Relaxed point defects in InGaS2 (C2/c)

Each is one defect in a periodic cell, named by the atoms that it adds and removes. Nearby atoms may have rearranged, and its site needn't be the most stable one. Unless it was free, the lattice is the bulk crystal's, which may come from another functional.

S in place of one Ga atom (Ga15In16S33, charge +1), loosely relaxed in r2SCAN+rVV10:
64
Lattice="10.1927 0 0.4395 0 10.2043 0 -1.936 0 15.0281" pbc="T T T"
S 2.353 4.181 1.383
S 4.518 6.992 1.438
S 9.711 1.92 1.525
S 7.216 9.265 1.471
In 4.711 2.282 1.559
In 9.226 7.056 1.717
In 2.532 9.62 1.907
In 7.643 4.225 2.083
Ga 0.807 3.038 2.59
Ga 8.664 0.305 2.788
Ga 3.415 5.614 2.817
Ga 5.823 8.136 2.881
S -0.036 8.921 2.945
S 2.046 1.742 4.043
S 4.637 4.154 4.101
S 9.683 4.439 4.25
S 7.19 6.83 4.185
S 7.365 1.459 4.303
S 2.148 6.779 4.349
S 4.656 9.539 4.265
S 0.57 0.743 5.112
In -0.448 7.482 5.359
Ga 8.535 2.966 5.549
Ga 5.937 5.426 5.454
Ga 3.497 8.134 5.599
In 2.086 4.233 5.95
In 4.864 1.911 6.186
In 7.041 9.319 6.195
S -0.2 1.99 6.598
S 7.026 4.046 6.851
S 4.854 6.839 6.954
S 2.512 9.234 7.359
S 1.003 5.86 8.613
S 3.512 3.175 8.674
In 3.052 7.365 8.813
S 6.384 0.944 8.883
S 8.698 8.432 8.981
In 1.263 0.868 9.324
In 6.683 6.053 9.498
In 8.56 2.991 9.684
Ga 2.237 4.467 10.012
Ga -0.293 7.246 10.015
Ga 4.85 2.069 10.135
Ga 7.42 9.725 10.325
S 3.534 6.073 11.024
S 1.128 8.484 11.276
S 3.6 0.689 11.436
S 0.849 3.38 11.352
S 6.19 3.35 11.485
S 5.999 8.461 11.543
S 8.53 0.889 11.794
S 8.719 5.813 11.758
Ga 2.283 2.126 12.596
Ga 4.81 4.736 12.593
Ga -0.28 9.757 12.585
Ga 7.371 7.266 12.903
In 0.739 6.204 13.347
In 5.844 1.025 13.47
In -1.155 3.114 13.697
In 3.746 8.219 13.784
S 3.422 3.553 13.936
S 0.875 0.96 13.964
S -1.49 8.366 13.956
S 5.784 6.11 14.075

S in place of one Ga atom (Ga15In16S33, charge +2, atomic moments summing to 0.7 μB), loosely relaxed in r2SCAN+rVV10:
64
Lattice="10.1927 0 0.4395 0 10.2043 0 -1.936 0 15.0281" pbc="T T T"
S 2.361 4.192 1.421
S 9.689 1.94 1.524
S 4.447 7.031 1.479
S 7.218 9.234 1.45
In 4.79 2.357 1.565
In 9.211 7.083 1.707
In 2.602 9.675 1.904
In 7.682 4.248 2.087
Ga 0.801 3.041 2.586
Ga 8.663 0.285 2.759
Ga 3.387 5.638 2.876
Ga 5.822 8.136 2.894
S -0.005 8.922 2.915
S -0.481 4.422 3.862
S 2.027 1.74 4.074
S 4.585 4.184 4.187
S 7.188 6.807 4.171
S 7.39 1.433 4.293
S 4.639 9.54 4.274
S 2.138 6.775 4.475
S 0.666 0.68 5.204
In -0.491 7.534 5.324
Ga 8.528 2.938 5.549
Ga 5.967 5.424 5.492
Ga 3.54 8.144 5.666
In 2.021 4.254 5.927
In 4.853 1.887 6.182
In 7.059 9.321 6.233
S -0.215 1.904 6.615
S 7.053 4.023 6.872
S 4.922 6.857 7.001
S 2.675 9.294 7.474
S 3.48 3.174 8.611
S 1.025 5.894 8.563
S 6.372 0.929 8.85
In 3.114 7.359 8.859
S 8.688 8.424 8.969
In 1.275 0.821 9.337
In 6.74 6.064 9.469
In 8.507 3.022 9.694
Ga 2.196 4.46 9.959
Ga -0.282 7.25 9.996
Ga 4.824 2.06 10.075
Ga 7.402 9.717 10.31
S 3.485 6.04 11.033
S 0.822 3.323 11.272
S -1.449 5.803 11.302
S 1.113 8.51 11.264
S 3.573 0.684 11.379
S 6.154 3.329 11.457
S 5.986 8.438 11.517
S 8.514 0.89 11.764
Ga 2.263 2.114 12.563
Ga 4.8 4.729 12.583
Ga -0.305 9.768 12.576
Ga 7.365 7.24 12.874
In 5.845 1.045 13.43
In 0.697 6.248 13.377
In -1.135 3.135 13.686
In 3.746 8.211 13.76
S 0.855 0.964 13.949
S 3.388 3.549 13.899
S -1.514 8.359 13.933
S 5.785 6.094 14.063

S in place of one In atom (Ga16In15S33, charge +1), loosely relaxed in r2SCAN+rVV10:
64
Lattice="10.1927 0 0.4395 0 10.2043 0 -1.936 0 15.0281" pbc="T T T"
S 2.289 3.984 1.237
S 4.592 6.774 1.229
S 9.704 1.695 1.419
S 7.341 9.135 1.391
In 2.287 9.09 1.924
In 4.4 1.816 1.954
In 9.426 6.99 1.999
In 7.478 4.009 2.137
Ga 0.765 2.845 2.494
Ga 3.354 5.461 2.608
Ga 5.854 7.968 2.689
Ga 8.468 0.349 2.775
S 1.946 6.782 3.812
S 2.085 1.628 3.906
S 7.062 1.652 3.997
S 4.538 4.101 3.982
S 4.594 9.391 3.952
S 7.198 6.742 4.074
S 9.686 4.276 4.167
S 9.678 9.214 4.162
Ga 0.693 0.327 5.143
Ga 3.303 7.987 5.213
Ga 5.784 5.453 5.317
Ga 8.393 2.87 5.409
In 1.701 3.928 5.859
In -0.237 7.021 5.982
In 6.847 9.004 6.035
In 4.888 1.855 6.164
S -0.565 1.687 6.451
S 1.817 9.123 6.526
S 6.896 4.018 6.675
S 4.578 6.821 6.675
S 3.712 3.463 8.64
S 1.287 6.177 8.76
S 6.53 1.086 8.936
S 8.925 8.653 9.108
In 8.765 3.248 9.226
In 3.333 8.372 9.224
In 6.804 6.225 9.467
Ga 4.956 2.273 10.048
Ga 2.481 4.727 10.007
S 0.638 1.648 10.079
Ga -0.112 7.362 10.126
Ga 7.496 9.83 10.375
S 1.151 3.232 11.295
S -1.404 5.885 11.278
S 6.267 3.605 11.438
S 3.973 0.731 11.505
S 6.111 8.439 11.523
S 1.161 8.544 11.593
S 3.373 5.963 11.683
S 8.39 1.045 12.056
Ga 2.53 1.985 12.745
Ga -0.287 9.859 12.736
Ga 4.863 4.741 12.828
Ga 7.464 7.282 12.946
In 6.003 1.509 13.024
In 0.651 6.356 13.462
In -1.053 3.382 13.77
In 3.921 8.248 13.803
S 0.929 1.068 14.047
S -1.497 8.435 14.038
S 4.079 2.984 14.177
S 5.965 6.128 14.231

Ga in place of one S atom (Ga17In16S31, charge +1), relaxed in r2SCAN+rVV10:
64
Lattice="10.1927 0 0.4395 0 10.2043 0 -1.936 0 15.0281" pbc="T T T"
S 4.523 6.793 1.21
S 7.292 9.17 1.363
S 1.962 4.087 1.504
In 9.171 7.044 1.495
S 9.74 1.706 1.574
In 4.018 1.891 1.773
In 7.276 3.725 1.993
In 2.184 9.059 1.982
Ga 3.381 5.449 2.649
Ga 5.754 8.042 2.639
Ga 8.506 0.271 2.808
Ga 0.493 2.905 2.889
S -0.475 9.128 3.76
S 2.074 6.778 3.931
S 2.102 1.604 3.982
S 7.162 1.645 4.018
S 4.639 4.086 3.971
S 7.125 6.853 4.024
S 4.575 9.457 3.973
Ga 9.655 5.909 4.164
Ga 8.797 2.924 5.108
Ga 0.72 0.26 5.184
Ga 5.868 5.463 5.297
Ga 3.427 8.006 5.305
In 1.958 3.739 5.975
In 6.963 9.051 5.991
In 5.229 1.945 6.207
S -0.486 1.709 6.432
In -0.015 7.01 6.42
S 7.335 4.159 6.459
S 1.897 9.112 6.601
S 4.696 6.787 6.73
S 3.69 3.393 8.746
S 1.322 6.164 8.78
S 6.396 1.035 8.94
S 8.805 8.478 9.005
In 8.409 3.175 9.276
In 3.44 8.31 9.338
In 1.284 1.105 9.442
In 6.551 6.142 9.61
Ga 2.455 4.688 10.13
Ga -0.17 7.309 10.084
Ga 4.914 2.195 10.242
Ga 7.542 9.844 10.333
S -1.444 0.986 11.258
S 1.02 3.43 11.351
S 3.654 0.792 11.518
S 3.621 6.075 11.502
S 1.167 8.511 11.488
S 6.111 8.53 11.508
S 6.255 3.433 11.622
S 8.736 5.863 11.712
Ga 2.354 2.205 12.745
Ga -0.265 9.845 12.65
Ga 4.815 4.689 12.843
Ga 7.453 7.319 12.892
In 0.735 6.118 13.367
In 5.962 1.158 13.547
In 3.815 8.321 13.646
In -1.18 3.154 13.711
S 0.861 1.055 14.043
S -1.524 8.476 13.982
S 3.6 3.386 14.241
S 5.939 6.186 14.184

Ga in place of one S atom (Ga17In16S31, charge +3), loosely relaxed in r2SCAN+rVV10:
64
Lattice="10.1927 0 0.4395 0 10.2043 0 -1.936 0 15.0281" pbc="T T T"
S 2.294 4.027 1.336
S 4.5 6.899 1.337
S 7.412 9.129 1.39
In 4.48 2.034 1.511
In 9.417 6.886 1.521
S 9.927 1.429 1.7
In 2.331 9.018 1.813
In 7.831 3.73 2.018
Ga 0.88 2.807 2.645
Ga 3.358 5.499 2.72
Ga 5.926 8.01 2.695
Ga 8.526 0.157 2.99
S 2.286 1.543 3.944
S -0.387 4.244 3.861
S 7.122 1.708 3.95
S 7.397 6.732 3.971
S 4.693 9.425 3.999
S 4.733 4.261 4.059
S 1.965 6.751 4.095
Ga 8.679 8.57 4.874
Ga 3.436 8.024 5.244
Ga 8.456 2.836 5.44
Ga 6.011 5.571 5.42
Ga 1.048 0.669 5.499
In 1.924 4.262 5.847
In 4.954 2.113 6.065
In 6.456 9.389 6.35
S -0.742 1.397 6.478
In -0.002 7.642 6.486
S 2.067 9.263 6.682
S 7.039 4.055 6.759
S 4.857 7.049 6.752
S 0.973 5.994 8.496
S 3.652 3.381 8.568
S 6.264 0.847 8.801
S 8.66 8.392 8.974
In 1.188 1.081 9.407
In 6.303 6.012 9.571
In 3.683 8.617 9.629
In 8.73 3.484 9.655
Ga 2.419 4.723 9.895
Ga -0.229 7.251 10.003
Ga 4.87 2.189 10.067
Ga 7.49 9.881 10.291
S 0.991 3.516 11.219
S 3.606 6.095 11.266
S 1.15 8.514 11.293
S 3.622 0.828 11.416
S 6.223 3.401 11.464
S 6.098 8.59 11.533
S 8.751 1.009 11.604
S 8.732 5.846 11.727
Ga -0.262 9.814 12.535
Ga 2.29 2.247 12.621
Ga 4.797 4.721 12.674
Ga 7.421 7.308 12.872
In 0.846 6.163 13.268
In 5.87 1.174 13.495
In -1.27 3.044 13.65
In 3.873 8.273 13.807
S 0.847 1.051 13.931
S -1.49 8.476 13.895
S 3.55 3.439 14.065
S 5.877 6.161 14.105

Ga in place of one S atom (Ga17In16S31, charge -1), relaxed in r2SCAN+rVV10:
64
Lattice="10.1927 0 0.4395 0 10.2043 0 -1.936 0 15.0281" pbc="T T T"
S 6.749 9.693 1.213
S 4.544 6.897 1.327
S 9.627 1.939 1.395
S 2.3 4.092 1.36
In 4.537 1.747 1.77
In 7.266 3.747 1.852
In 2.362 8.923 2.085
In 9.387 6.142 2.218
Ga 0.805 2.837 2.534
Ga 8.488 0.274 2.611
Ga 3.501 5.439 2.742
Ga 5.84 8.202 2.662
Ga -0.385 8.656 3.139
S 1.977 1.403 3.837
S 7.184 1.706 4.034
S 4.969 4.238 3.967
S -0.254 4.29 3.975
S 7.361 7.12 4.028
S 2.196 6.662 4.122
S 4.575 9.5 4.059
Ga 0.479 10.191 5.038
Ga 6.062 5.679 5.35
Ga 3.463 8.04 5.408
Ga 8.481 2.881 5.454
In 1.759 3.431 5.916
In -0.085 7.103 6.031
In 6.929 9.488 6.038
In 4.91 2.185 6.123
S -0.551 1.567 6.464
S 1.942 9.203 6.634
S 7.117 4.194 6.736
S 4.895 6.974 6.801
S 1.242 6.134 8.713
S 3.688 3.409 8.797
S 6.366 1.069 8.971
S 8.692 8.505 8.985
In 3.316 8.277 9.236
In 1.333 1.095 9.435
In 8.467 3.119 9.429
In 6.44 6.21 9.671
Ga -0.232 7.326 10.007
Ga 2.392 4.724 10.104
Ga 4.91 2.239 10.287
Ga 7.489 9.856 10.36
S 0.956 3.434 11.299
S 1.1 8.565 11.394
S 3.618 0.801 11.498
S 3.57 6.095 11.459
S 6.075 8.578 11.594
S 8.693 0.998 11.739
S 6.254 3.465 11.665
S 8.706 5.929 11.737
Ga 2.295 2.217 12.694
Ga -0.303 9.842 12.677
Ga 4.806 4.775 12.827
Ga 7.419 7.356 12.986
In 0.762 6.253 13.309
In 5.94 1.132 13.533
In -1.128 3.285 13.662
In 3.796 8.262 13.787
S 0.848 1.069 14.039
S -1.52 8.506 14.039
S 3.517 3.448 14.141
S 5.892 6.205 14.235

Ga in place of one S atom (Ga17In16S31, charge -3), relaxed in r2SCAN+rVV10:
64
Lattice="10.1927 0 0.4395 0 10.2043 0 -1.936 0 15.0281" pbc="T T T"
S 4.296 6.88 1.001
S 2.266 3.935 1.216
S 7.172 9.316 1.308
S 9.86 1.385 1.52
In 7.589 3.513 1.934
In 2.086 9.384 1.856
In 4.432 1.905 2.009
In 9.472 7.167 2.381
Ga 5.767 7.935 2.396
Ga 0.829 2.699 2.496
Ga 3.301 5.494 2.531
Ga 8.661 10.095 3.078
S 6.986 6.294 3.373
S 1.943 6.88 3.771
S 4.623 9.311 3.793
S 1.977 1.4 3.93
S 9.623 4.212 3.907
S 4.368 4.077 3.978
S 7.215 1.574 4.078
Ga 5.824 5.404 5.129
Ga 3.341 8.019 5.172
Ga 8.887 8.452 5.157
Ga 0.371 0.042 5.301
Ga 8.464 2.892 5.419
In -0.018 6.016 5.691
In 6.496 9.652 5.965
In 2.091 3.592 6.111
In 4.178 1.307 6.442
S 4.732 6.841 6.496
S -0.412 1.929 6.562
S 7.167 4.33 6.589
S 2.238 9.387 6.622
S 1.418 6.261 8.79
S 3.899 3.694 8.901
S 6.453 1.214 9.034
In 3.546 8.213 8.99
S 8.809 8.606 8.962
In 8.399 3.375 9.175
In 1.369 1.209 9.488
In 6.576 6.447 9.62
Ga -0.111 7.449 10.008
Ga 2.521 4.871 10.225
Ga 5.009 2.391 10.355
Ga 7.616 9.956 10.351
S -1.323 1.096 11.231
S -1.442 6.019 11.203
S 1.032 3.534 11.305
S 1.246 8.647 11.397
S 3.684 0.921 11.489
S 6.191 8.68 11.6
S 3.6 6.212 11.695
S 6.342 3.555 11.784
Ga -0.197 9.902 12.617
Ga 2.36 2.326 12.711
Ga 4.881 4.843 12.949
Ga 7.513 7.406 12.97
In 0.835 6.208 13.332
In 5.831 1.32 13.677
In -1.247 3.115 13.793
In 4.04 8.439 13.86
S 0.916 1.122 14.004
S -1.39 8.556 13.98
S 3.599 3.45 14.224
S 6.035 6.267 14.301

Ga in place of one S atom (Ga17In16S31, charge +2, atomic moments summing to 0.6 μB), relaxed in r2SCAN+rVV10:
64
Lattice="10.1927 0 0.4395 0 10.2043 0 -1.936 0 15.0281" pbc="T T T"
S 7.299 9.242 1.293
S 2.343 4.009 1.388
S 4.495 6.965 1.366
In 9.386 7.045 1.548
S 9.801 1.595 1.558
In 4.429 1.97 1.656
In 2.226 8.958 1.881
In 7.743 3.923 2.042
Ga 0.829 2.802 2.606
Ga 5.919 8.11 2.703
Ga 3.389 5.519 2.752
Ga 8.443 0.29 2.855
S -0.394 4.313 3.798
S 2.056 1.409 3.932
S 7.094 1.833 3.928
S 4.863 4.359 4.029
S 7.482 6.948 3.983
S 4.683 9.502 4.036
S 2.017 6.788 4.084
Ga 8.775 8.929 4.87
Ga 0.651 0.244 5.282
Ga 3.409 8.092 5.297
Ga 8.445 2.93 5.416
Ga 6.096 5.712 5.393
In 1.641 3.785 5.934
In 4.913 2.281 6.077
In -0.004 7.308 6.291
In 6.479 9.49 6.269
S -0.604 1.68 6.508
S 1.973 9.22 6.688
S 7.077 4.184 6.752
S 4.96 7.191 6.75
S 3.642 3.328 8.637
S 1.094 5.926 8.588
S 6.288 0.824 8.795
S 8.724 8.389 8.933
In 1.262 1.046 9.373
In 6.382 6.049 9.586
In 3.602 8.509 9.594
In 8.741 3.408 9.694
Ga 2.423 4.675 9.993
Ga -0.198 7.215 9.961
Ga 4.892 2.127 10.096
Ga 7.521 9.806 10.256
S 1.024 3.431 11.307
S -1.449 5.833 11.269
S 3.644 6.033 11.341
S 1.161 8.464 11.304
S 3.65 0.755 11.442
S 6.252 3.35 11.483
S 6.104 8.55 11.517
S 8.749 0.961 11.6
Ga -0.23 9.801 12.528
Ga 2.352 2.171 12.683
Ga 4.842 4.657 12.728
Ga 7.431 7.288 12.861
In 0.819 6.147 13.269
In 5.949 1.095 13.485
In -1.164 3.068 13.636
In 3.825 8.191 13.78
S -1.473 8.457 13.874
S 0.886 0.982 13.971
S 3.627 3.354 14.131
S 5.921 6.132 14.127

Ga in place of one S atom (Ga17In16S31, charge -2, atomic moments summing to 0.5 μB), loosely relaxed in r2SCAN+rVV10:
64
Lattice="10.1927 0 0.4395 0 10.2043 0 -1.936 0 15.0281" pbc="T T T"
S 4.265 6.909 1.054
S 2.239 3.977 1.236
S 7.221 9.261 1.292
S 9.85 1.36 1.596
In 7.609 3.692 1.922
In 2.181 9.333 1.862
In 4.437 2.006 1.982
In 9.387 7.301 2.201
Ga 5.769 7.939 2.417
Ga 0.829 2.719 2.523
Ga 3.26 5.523 2.586
Ga 8.507 0.049 3.061
S 7.009 6.342 3.425
S 1.951 6.939 3.85
S 4.672 9.36 3.82
S 2.032 1.45 3.947
S 9.644 4.253 3.932
S 4.351 4.126 4.023
S 7.103 1.705 4.051
Ga 9.117 8.603 4.954
Ga 5.808 5.449 5.156
Ga 3.371 8.082 5.211
Ga 0.502 0.137 5.313
Ga 8.431 2.946 5.399
In -0.208 6.169 5.67
In 6.641 9.584 5.876
In 1.9 3.772 6.15
In 4.241 1.448 6.351
S -0.435 1.961 6.526
S 4.808 6.951 6.534
S 7.173 4.384 6.608
S 2.297 9.481 6.662
S 1.416 6.202 8.78
S 3.856 3.558 8.866
S 6.449 1.125 9.02
S 8.819 8.555 8.974
In 3.526 8.187 9.098
In 8.374 3.336 9.211
In 1.278 1.122 9.517
In 6.578 6.401 9.631
Ga -0.111 7.378 10.016
Ga 2.513 4.788 10.195
Ga 4.995 2.294 10.342
Ga 7.616 9.897 10.361
S -1.434 5.951 11.22
S -1.335 1.032 11.265
S 1.032 3.484 11.328
S 1.246 8.587 11.401
S 3.679 0.849 11.513
S 3.643 6.137 11.629
S 6.193 8.628 11.623
S 6.338 3.485 11.748
Ga -0.186 9.84 12.642
Ga 2.362 2.267 12.726
Ga 4.889 4.777 12.929
Ga 7.526 7.351 12.976
In 0.856 6.13 13.329
In 5.84 1.267 13.659
In -1.264 3.055 13.713
In 3.993 8.355 13.786
S 0.914 1.074 14.027
S -1.37 8.478 14.004
S 3.608 3.41 14.224
S 6.034 6.208 14.289

In in place of one S atom (Ga16In17S31, charge +1), relaxed in r2SCAN+rVV10:
64
Lattice="10.1927 0 0.4395 0 10.2043 0 -1.936 0 15.0281" pbc="T T T"
S 2.508 4.139 1.284
In 8.932 6.582 1.399
S 4.742 7.093 1.372
S 9.969 1.679 1.65
In 4.562 2.111 1.682
S 7.756 9.202 1.738
In 2.659 9.543 1.921
In 7.666 3.605 2.073
Ga 0.994 3.015 2.578
Ga 3.735 5.517 2.641
Ga 6.08 8.167 2.87
Ga 8.995 0.291 3.269
In 0.196 7.464 3.329
S -0.393 4.39 3.789
S 5.1 4.189 3.886
S 2.235 1.694 3.952
S 7.285 1.668 4.111
S 4.7 9.533 4.086
S 2.428 6.37 4.288
S 7.389 6.942 4.272
Ga 0.498 0.369 4.8
Ga 3.481 8.084 5.342
Ga 8.494 2.986 5.515
Ga 6.007 5.598 5.465
In 1.73 3.783 6.022
In 4.923 2.055 6.055
In 6.951 9.236 6.205
S 1.793 9.276 6.336
In -0.145 7.29 6.375
S -0.47 1.687 6.465
S 7.093 4.175 6.852
S 4.842 7.032 6.855
S 3.552 3.366 8.722
S 1.073 6.123 8.655
S 6.287 1.052 8.878
S 8.654 8.478 8.998
In 3.193 8.44 9.234
In 1.245 1.114 9.294
In 8.42 3.163 9.461
In 6.309 6.106 9.559
Ga 2.283 4.698 10.036
Ga -0.333 7.269 10.055
Ga 4.814 2.193 10.195
Ga 7.372 9.877 10.302
S 0.846 3.423 11.252
S 3.5 6.096 11.339
S 3.516 0.771 11.422
S 1.028 8.498 11.406
S 5.944 8.55 11.441
S 6.141 3.377 11.629
S 8.567 0.966 11.732
S 8.602 5.854 11.735
Ga 2.186 2.187 12.62
Ga -0.407 9.794 12.616
Ga 4.659 4.701 12.715
Ga 7.287 7.353 12.84
In 0.558 6.197 13.365
In 3.62 8.354 13.545
In 5.681 1.11 13.574
In -1.307 3.078 13.641
S 0.753 1.018 13.971
S 5.685 6.261 14.05
S -1.643 8.42 13.954
S 3.425 3.39 14.074

In in place of one S atom (Ga16In17S31, charge +3), loosely relaxed in r2SCAN+rVV10:
64
Lattice="10.1927 0 0.4395 0 10.2043 0 -1.936 0 15.0281" pbc="T T T"
S 2.291 4.041 1.144
S 4.77 6.685 1.262
S 9.581 1.851 1.523
S 7.443 9.09 1.474
In 9.358 7.067 1.567
In 4.259 1.771 1.66
In 2.529 8.975 1.727
In 7.089 3.998 1.919
Ga 0.885 2.822 2.385
Ga 3.454 5.392 2.573
Ga 5.97 7.894 2.743
Ga 8.518 0.347 2.883
S 1.972 6.753 3.646
S -0.462 9.2 3.755
S 2.114 1.756 3.915
In -0.444 5.313 3.868
S 4.616 4.044 3.97
S 4.637 9.296 3.957
S 7.096 1.697 4.072
S 7.275 6.718 4.278
Ga 0.715 0.368 5.072
Ga 3.288 7.918 5.178
Ga 5.782 5.391 5.371
Ga 8.324 2.785 5.584
In 2.079 4 6.047
In 6.719 8.95 6.192
In 4.939 1.77 6.312
In -0.08 7.141 6.388
S -0.36 1.833 6.456
S 1.835 9.131 6.475
S 4.448 6.681 6.666
S 6.94 4.05 6.806
S 3.678 3.422 8.735
S 1.308 6.187 8.734
S 6.432 1.083 8.934
S 8.78 8.444 8.96
In 3.45 8.358 9.333
In 1.329 1.078 9.448
In 8.545 3.225 9.581
In 6.404 6.156 9.645
Ga 2.444 4.728 10.109
Ga -0.18 7.306 10.062
Ga 4.928 2.22 10.222
Ga 7.511 9.834 10.302
S 1.028 3.447 11.34
S -1.442 5.866 11.277
S 1.175 8.545 11.417
S 3.647 0.814 11.478
S 3.627 6.101 11.492
S 6.121 8.532 11.54
S 6.254 3.451 11.628
S 8.736 0.942 11.701
Ga 2.351 2.21 12.737
Ga -0.23 9.832 12.659
Ga 4.834 4.735 12.861
Ga 7.472 7.309 12.915
In 0.889 6.161 13.315
In -1.273 3.215 13.417
In 5.903 1.127 13.533
In 3.866 8.399 13.65
S 0.839 1.092 14.03
S -1.467 8.435 14.011
S 3.623 3.388 14.222
S 5.954 6.211 14.226

In in place of one S atom (Ga16In17S31, charge -1), relaxed in r2SCAN+rVV10:
64
Lattice="10.1927 0 0.4395 0 10.2043 0 -1.936 0 15.0281" pbc="T T T"
S 6.808 9.609 1.241
S 2.279 4.128 1.339
S 9.577 2.034 1.376
S 4.49 6.934 1.398
In 5.027 1.631 1.518
In 7.189 3.603 1.972
In 2.843 9.874 2.039
In 9.054 5.962 2.298
Ga 8.623 0.194 2.55
Ga 0.797 2.902 2.518
Ga 5.843 8.152 2.717
In 0.265 8.582 2.668
Ga 3.422 5.469 2.757
S 1.981 1.531 3.888
S 4.938 4.217 3.948
S -0.312 4.265 4.003
S 7.264 1.54 4.057
S 7.338 7.097 4.118
S 4.572 9.415 4.149
S 2.155 6.429 4.395
Ga 0.56 10.144 5.03
Ga 6.043 5.613 5.37
Ga 8.494 2.781 5.488
Ga 3.425 7.95 5.485
In 4.838 2.147 6.041
In 1.757 3.669 5.999
In -0.135 7.257 6.098
In 6.967 9.425 6.186
S -0.531 1.492 6.488
S 7.096 4.107 6.724
S 2.022 9.245 6.706
S 4.942 6.94 6.841
S 1.211 6.143 8.683
S 3.702 3.447 8.769
S 6.324 1.051 8.938
S 8.637 8.46 8.98
In 1.342 1.145 9.34
In 3.357 8.341 9.297
In 8.471 3.117 9.396
In 6.398 6.122 9.653
Ga -0.252 7.31 9.998
Ga 2.374 4.747 10.067
Ga 4.893 2.25 10.257
Ga 7.431 9.832 10.324
S 0.921 3.457 11.221
S 1.092 8.59 11.33
S 3.587 6.108 11.414
S 3.612 0.825 11.484
S 6.028 8.58 11.594
S 8.623 1.004 11.68
S 6.242 3.454 11.663
S 8.703 5.932 11.759
Ga 2.256 2.257 12.617
Ga -0.336 9.854 12.586
Ga 4.777 4.762 12.807
Ga 7.385 7.364 12.968
In 0.672 6.369 13.382
In 5.997 1.098 13.455
In -1.101 3.344 13.723
In 3.719 8.191 13.791
S 0.787 1.101 13.932
S -1.524 8.529 13.988
S 3.398 3.515 14.092
S 5.852 6.213 14.214

In in place of one S atom (Ga16In17S31, charge -3), relaxed in r2SCAN+rVV10:
64
Lattice="10.1927 0 0.4395 0 10.2043 0 -1.936 0 15.0281" pbc="T T T"
S 9.666 1.824 1.197
S 2.219 4.124 1.205
S 4.366 6.871 1.176
S 7.189 9.232 1.278
In 9.366 7.323 1.92
In 2.059 9.32 1.903
In 4.317 2.018 2
In 7.422 3.591 1.995
Ga 0.705 2.881 2.353
Ga 5.765 8.024 2.548
Ga 3.214 5.573 2.651
Ga 8.996 10.196 2.801
S 1.826 1.478 3.727
S 7.099 6.64 3.745
S 4.489 9.414 3.811
S 9.491 4.272 3.912
S 1.805 6.923 3.881
S 7.292 1.369 3.978
S 4.332 4.147 4.03
Ga 0.261 10.119 5.103
Ga 5.78 5.453 5.196
Ga 3.271 8.071 5.213
Ga 8.376 2.814 5.317
In 0.108 5.668 5.902
In 1.896 3.359 6.069
In 8.563 8.043 6.072
In 6.289 9.874 6.118
In 4.021 1.443 6.42
S -0.534 1.808 6.457
S 7.005 4.13 6.557
S 4.632 6.86 6.551
S 2.155 9.455 6.619
S 1.519 6.265 8.747
S 4.058 3.639 8.823
In 3.584 8.324 8.902
S 6.579 1.158 9.036
In 8.479 3.395 8.964
S 8.976 8.67 9.023
In 1.287 1.138 9.481
In 6.497 6.373 9.64
Ga -0.011 7.403 10.02
Ga 2.657 4.822 10.117
Ga 5.104 2.328 10.322
Ga 7.71 9.949 10.405
S -1.34 5.972 11.194
S -1.249 1.068 11.329
S 1.163 3.539 11.256
S 3.732 0.879 11.416
S 1.339 8.606 11.415
S 3.802 6.156 11.56
S 6.271 8.647 11.599
S 6.44 3.446 11.799
Ga 2.443 2.28 12.671
Ga -0.084 9.862 12.664
Ga 4.967 4.759 12.898
Ga 7.601 7.359 12.933
In 1.017 6.142 13.293
In 5.849 1.149 13.646
In -1.121 3.267 13.594
In 4.031 8.331 13.887
S 1.024 1.107 14.017
S -1.314 8.482 13.986
S 3.655 3.437 14.188
S 6.134 6.181 14.255

In in place of one S atom (Ga16In17S31, charge +2, atomic moments summing to 0.6 μB), loosely relaxed in r2SCAN+rVV10:
64
Lattice="10.1927 0 0.4395 0 10.2043 0 -1.936 0 15.0281" pbc="T T T"
S 2.387 4.153 1.179
S 4.696 7.005 1.268
In 9.201 7.128 1.311
S 9.849 1.687 1.594
In 4.427 1.971 1.746
S 7.622 9.26 1.692
In 2.457 9.073 1.85
In 7.701 3.805 2.075
Ga 0.959 2.961 2.476
Ga 3.628 5.471 2.554
Ga 5.956 8.13 2.777
Ga 8.912 0.292 3.239
In -0.32 6.912 3.711
S -0.442 4.274 3.799
S 2.162 1.651 3.87
S 4.896 4.128 3.883
S 7.189 1.657 4.042
S 4.582 9.5 3.969
S 2.284 6.452 4.097
S 7.165 6.887 4.248
Ga 0.421 0.334 4.709
Ga 3.362 8.072 5.258
Ga 5.804 5.519 5.444
Ga 8.347 2.9 5.528
In 4.849 1.994 6.021
In 1.723 3.689 5.986
In 6.753 9.166 6.204
S 1.729 9.324 6.272
S -0.532 1.629 6.393
In -0.073 7.414 6.567
S 6.959 4.136 6.813
S 4.66 6.994 6.789
S 3.681 3.454 8.742
S 1.213 6.193 8.697
S 6.386 1.11 8.902
S 8.72 8.47 9.028
In 3.301 8.508 9.344
In 1.297 1.173 9.376
In 8.496 3.187 9.468
In 6.245 6.035 9.581
Ga 2.419 4.747 10.082
Ga -0.229 7.288 10.083
Ga 4.897 2.239 10.213
Ga 7.456 9.926 10.321
S 0.974 3.488 11.314
S 3.595 0.823 11.45
S 3.626 6.137 11.418
S 1.128 8.532 11.442
S 6.049 8.575 11.45
S 6.238 3.436 11.644
S 8.723 1.006 11.701
S 8.713 5.856 11.745
Ga -0.267 9.867 12.64
Ga 2.306 2.248 12.698
Ga 4.785 4.742 12.806
Ga 7.399 7.352 12.815
In 0.752 6.116 13.34
In 5.764 1.189 13.587
In -1.285 3.077 13.647
In 3.828 8.452 13.601
S -1.574 8.477 13.933
S 0.855 1.061 14.039
S 5.854 6.302 14.141
S 3.581 3.405 14.171
